Relaxed structures: Pm-3m AuZn(111) on P63/mmc NiSb(0001)

3 cells of AuZn(111) on 4 of NiSb(0001), with [11-2] along [11-20]; the film is strained by +1.8% and +1.8% in the plane and −1.0% along its normal. The learned potential PET-MAD placed the film on the substrate, for up to three pairs of terminations. DFT then relaxed up to 6 Å on each side of the interface, with the rest of the substrate held and the rest of the film rigid, and the same atoms of each slab alone.

The interface (21 Au, 20 Ni, 20 Sb and 21 Zn atoms), relaxed in r2SCAN+rVV10:
82
Lattice="7.8296 0 0 -3.9148 6.7807 0 0 0 38.4" pbc="T T F"
Sb 1.958 1.128 7.335
Sb 5.873 1.128 7.335
Sb 0 4.518 7.335
Sb 3.915 4.518 7.335
Ni -1.956 3.389 8.553
Ni 1.959 3.389 8.553
Ni -3.913 6.779 8.553
Ni 0.002 6.779 8.553
Sb 0.002 2.261 9.747
Sb 3.917 2.261 9.747
Sb -1.955 5.651 9.747
Sb 1.96 5.651 9.747
Ni 1.956 3.389 11.093
Ni 5.871 3.389 11.093
Ni -0.001 6.779 11.093
Ni 3.913 6.779 11.093
Sb 1.957 1.13 12.339
Sb 5.872 1.13 12.339
Sb 0 4.52 12.339
Sb 3.915 4.52 12.339
Ni 0 0 13.614
Ni 3.915 0 13.614
Ni -1.957 3.39 13.614
Ni 1.957 3.39 13.614
Sb 3.91 2.249 14.891
Sb 0.006 2.262 14.886
Sb -1.947 5.648 14.889
Sb 1.967 5.648 14.887
Ni 0.036 0.024 16.14
Ni 1.945 3.375 16.142
Ni 0.009 6.761 16.146
Ni 5.863 3.376 16.15
Sb 5.902 1.111 17.438
Sb 3.887 4.558 17.431
Sb 2.023 1.141 17.544
Sb -0.05 4.482 17.487
Ni 1.96 3.452 18.638
Ni 0.091 6.704 18.639
Ni 0.108 0.004 18.664
Ni 5.727 3.377 18.657
Zn 3.76 2.185 19.681
Zn -1.83 5.592 19.713
Au -0.045 2.364 19.916
Zn 6.025 0.307 20.121
Zn 0.849 4.771 20.434
Au 3.563 4.796 20.426
Zn 5.646 3.175 21.168
Au 3.7 0.163 21.263
Zn 0.713 0.435 21.38
Au 2.067 2.783 21.824
Au 6.202 1.065 22.594
Au -1.995 5.3 22.588
Zn 3.145 5.14 23.041
Zn -0.199 3.407 23.152
Zn 3.496 1.319 23.448
Au 0.873 1.149 24.143
Au 0.857 5.677 24.188
Au 4.828 3.41 24.332
Zn 6.111 1.174 25.083
Zn 2.196 3.434 25.083
Zn -1.719 5.694 25.083
Au 3.501 1.174 25.98
Au -0.414 3.434 25.98
Au 3.501 5.694 25.98
Zn 0.886 1.175 26.941
Zn 4.801 3.435 26.941
Zn 0.886 5.696 26.941
Au 6.105 1.171 27.815
Au 2.19 3.432 27.815
Au -1.725 5.692 27.815
Zn 3.495 1.173 28.532
Zn -0.42 3.433 28.532
Zn 3.495 5.693 28.532
Au 0.9 1.175 29.736
Au 4.814 3.435 29.736
Au 0.9 5.695 29.736
Zn 6.121 1.178 30.643
Zn 2.206 3.438 30.643
Zn -1.709 5.699 30.643
Au 3.512 1.177 31.046
Au -0.403 3.437 31.046
Au 3.512 5.697 31.046

The strained slab of Pm-3m AuZn(111) alone (21 Au and 21 Zn atoms), relaxed in r2SCAN+rVV10:
42
Lattice="7.8296 0 0 -3.9148 6.7807 0 0 0 24" pbc="T T F"
Zn -1.188 2.131 6.638
Zn 2.727 4.391 6.636
Zn -1.188 6.651 6.637
Zn 1.383 2.064 6.692
Zn 5.298 4.324 6.69
Zn 1.383 6.584 6.691
Au 4.014 2.095 6.964
Au 0.099 4.356 6.965
Au -3.816 6.615 6.963
Au 6.03 1.048 8.955
Au 2.117 3.31 8.956
Au -1.798 5.569 8.955
Zn -0.476 3.334 9.549
Zn 3.438 1.075 9.552
Zn 3.439 5.596 9.55
Au 0.851 1.107 10.518
Au 4.767 3.368 10.521
Au 0.852 5.627 10.521
Zn 6.104 1.158 11.451
Zn 2.189 3.418 11.451
Zn -1.726 5.678 11.451
Au 3.494 1.158 12.349
Au -0.421 3.418 12.349
Au 3.494 5.678 12.349
Zn 0.88 1.159 13.31
Zn 4.794 3.42 13.31
Zn 0.88 5.68 13.31
Au 6.098 1.156 14.184
Au 2.183 3.416 14.184
Au -1.732 5.676 14.184
Zn 3.488 1.157 14.901
Zn -0.427 3.417 14.901
Zn 3.488 5.678 14.901
Au 0.893 1.159 16.105
Au 4.808 3.419 16.105
Au 0.893 5.679 16.105
Zn 6.114 1.162 17.012
Zn 2.199 3.423 17.012
Zn -1.716 5.683 17.012
Au 3.505 1.161 17.414
Au -0.41 3.421 17.414
Au 3.505 5.681 17.414

The interface (21 Au, 20 Ni, 20 Sb and 21 Zn atoms), relaxed in r2SCAN+rVV10:
82
Lattice="7.8296 0 0 -3.9148 6.7807 0 0 0 38.4" pbc="T T F"
Sb 1.958 1.128 7.265
Sb 5.873 1.128 7.265
Sb 0 4.518 7.265
Sb 3.915 4.518 7.265
Ni -1.956 3.389 8.483
Ni 1.959 3.389 8.483
Ni -3.913 6.779 8.483
Ni 0.002 6.779 8.483
Sb 0.002 2.261 9.677
Sb 3.917 2.261 9.677
Sb -1.955 5.651 9.677
Sb 1.96 5.651 9.677
Ni 1.956 3.389 11.023
Ni 5.871 3.389 11.023
Ni -0.001 6.779 11.023
Ni 3.913 6.779 11.023
Sb 1.957 1.13 12.269
Sb 5.872 1.13 12.269
Sb 0 4.52 12.269
Sb 3.915 4.52 12.269
Ni 0 0 13.544
Ni 3.915 0 13.544
Ni -1.957 3.39 13.544
Ni 1.957 3.39 13.544
Sb 0 2.262 14.826
Sb 3.918 2.256 14.814
Sb -1.948 5.635 14.83
Sb 1.968 5.655 14.823
Ni 0.027 0.004 16.077
Ni 1.952 3.423 16.069
Ni 5.857 3.357 16.077
Ni 0.014 6.765 16.064
Sb 2.02 1.21 17.341
Sb 5.9 1.045 17.449
Sb -0.083 4.494 17.443
Sb 3.919 4.546 17.421
Ni 0.15 0.097 18.565
Ni 5.798 3.232 18.569
Ni 1.908 3.545 18.594
Ni -0.007 6.726 18.561
Zn -0.064 2.34 19.792
Au -2.057 5.367 19.831
Au 2.176 5.83 19.886
Au 2.458 1.543 20.108
Zn 3.734 3.796 20.525
Au 5.419 1.826 20.835
Zn -0.064 6.353 21.007
Au 0.383 0.111 21.549
Au 1.016 3.914 21.625
Zn -1.782 4.103 22.179
Zn 2.253 1.817 22.603
Zn 1.976 6.446 22.553
Au 3.552 4.174 23.235
Au -0.639 2.016 23.323
Au -0.649 6.277 23.454
Zn 4.645 1.874 24.229
Zn -3.226 6.435 24.235
Zn 0.822 4.116 24.285
Au 2.042 1.869 25.102
Au -1.873 4.129 25.102
Au 2.042 6.389 25.102
Zn -0.568 1.869 26
Zn 3.347 4.129 26
Zn -0.568 6.389 26
Au 4.649 1.861 27.014
Au 0.734 4.122 27.014
Au -3.181 6.382 27.014
Zn 2.041 1.863 27.846
Zn -1.874 4.123 27.846
Zn 2.041 6.384 27.846
Au -0.567 1.86 28.534
Au 3.347 4.12 28.534
Au -0.567 6.38 28.534
Zn 4.671 1.876 29.946
Zn 0.756 4.136 29.946
Zn -3.159 6.397 29.946
Au 2.063 1.876 30.582
Au -1.852 4.136 30.582
Au 2.063 6.396 30.582
Zn -0.545 1.88 31.142
Zn 3.37 4.14 31.142
Zn -0.545 6.4 31.142

The strained slab of Pm-3m AuZn(111) alone (21 Au and 21 Zn atoms), relaxed in r2SCAN+rVV10:
42
Lattice="7.8296 0 0 -3.9148 6.7807 0 0 0 25.6" pbc="T T F"
Au 4.71 1.924 7.175
Au 1.98 1.927 7.347
Au -1.745 4.289 7.359
Au 2.172 6.346 7.351
Zn -0.585 1.924 7.832
Zn 3.44 4.115 7.822
Zn -0.471 6.513 7.81
Au 0.783 4.191 8.765
Au -3.124 6.434 8.767
Zn 2.061 1.898 9.847
Zn -1.939 4.077 9.845
Zn 1.994 6.479 9.843
Au -0.6 1.899 10.569
Au 3.325 4.153 10.565
Au -0.585 6.421 10.554
Zn 4.63 1.895 11.411
Zn 0.711 4.162 11.531
Zn -3.189 6.414 11.532
Au 2.034 1.903 12.385
Au -1.881 4.163 12.385
Au 2.034 6.423 12.385
Zn -0.576 1.903 13.283
Zn 3.339 4.163 13.283
Zn -0.576 6.423 13.283
Au 4.64 1.895 14.297
Au 0.725 4.155 14.297
Au -3.189 6.416 14.297
Zn 2.032 1.897 15.129
Zn -1.882 4.157 15.129
Zn 2.032 6.418 15.129
Au -0.576 1.894 15.817
Au 3.339 4.154 15.817
Au -0.576 6.414 15.817
Zn 4.662 1.91 17.229
Zn 0.747 4.17 17.229
Zn -3.168 6.431 17.229
Au 2.055 1.91 17.865
Au -1.86 4.17 17.865
Au 2.055 6.43 17.865
Zn -0.554 1.914 18.425
Zn 3.361 4.174 18.425
Zn -0.554 6.434 18.425

The interface (21 Au, 20 Ni, 20 Sb and 21 Zn atoms), relaxed in r2SCAN+rVV10:
82
Lattice="7.8296 0 0 -3.9148 6.7807 0 0 0 38.4" pbc="T T F"
Ni 1.954 3.386 7.09
Ni 5.869 3.386 7.09
Ni -0.003 6.776 7.09
Ni 3.912 6.776 7.09
Sb 1.955 1.127 8.041
Sb 5.869 1.127 8.041
Sb -0.003 4.518 8.041
Sb 3.912 4.518 8.041
Ni 0.002 0 9.501
Ni 3.916 0 9.501
Ni -1.956 3.39 9.501
Ni 1.959 3.39 9.501
Sb 0.002 2.261 10.72
Sb 3.917 2.261 10.72
Sb -1.956 5.651 10.72
Sb 1.959 5.651 10.72
Ni 0 0 11.998
Ni 3.915 0 11.998
Ni -1.957 3.39 11.998
Ni 1.957 3.39 11.998
Sb 1.957 1.13 13.273
Sb 5.872 1.13 13.273
Sb 0 4.52 13.273
Sb 3.915 4.52 13.273
Ni -1.938 3.378 14.532
Ni 0.015 6.779 14.526
Ni -0.002 0.007 14.555
Ni 1.968 3.386 14.565
Sb 3.912 2.259 15.825
Sb -1.94 5.627 15.798
Sb 0.038 2.262 15.882
Sb 1.986 5.658 15.857
Ni 0.091 0.014 17.135
Ni 5.886 3.309 17.064
Ni -0.006 6.765 17.052
Ni 1.908 3.479 17.187
Sb 5.867 0.981 18.317
Sb 2.09 1.213 18.299
Sb 4.007 4.499 18.268
Sb -0.218 4.61 18.375
Zn 1.848 4.241 19.986
Zn -3.043 6.43 20.143
Zn 4.854 2.481 20.253
Au 2.372 1.879 21.005
Au -1.383 4.484 20.981
Au 2.315 6.713 20.965
Zn -0.223 2.112 21.754
Zn 3.792 4.364 21.866
Zn -0.145 6.603 21.939
Au 1.152 4.285 22.581
Au 5.099 2.047 22.797
Au -2.795 6.631 22.768
Zn 2.458 2.077 23.632
Zn -1.416 4.32 23.616
Zn 2.419 6.518 23.618
Au -0.15 2.026 24.534
Au 3.759 4.296 24.53
Au -0.163 6.537 24.626
Zn 5.056 2.017 25.388
Zn 1.141 4.277 25.388
Zn -2.774 6.537 25.388
Au 2.446 2.017 26.285
Au -1.469 4.277 26.285
Au 2.446 6.537 26.285
Zn -0.169 2.018 27.246
Zn 3.746 4.278 27.246
Zn -0.169 6.539 27.246
Au 5.05 2.014 28.121
Au 1.135 4.275 28.121
Au -2.78 6.535 28.121
Zn 2.44 2.016 28.838
Zn -1.475 4.276 28.838
Zn 2.44 6.536 28.838
Au -0.155 2.018 30.042
Au 3.759 4.278 30.042
Au -0.155 6.538 30.042
Zn 5.066 2.021 30.948
Zn 1.151 4.282 30.948
Zn -2.764 6.542 30.948
Au 2.457 2.02 31.351
Au -1.458 4.28 31.351
Au 2.457 6.54 31.351
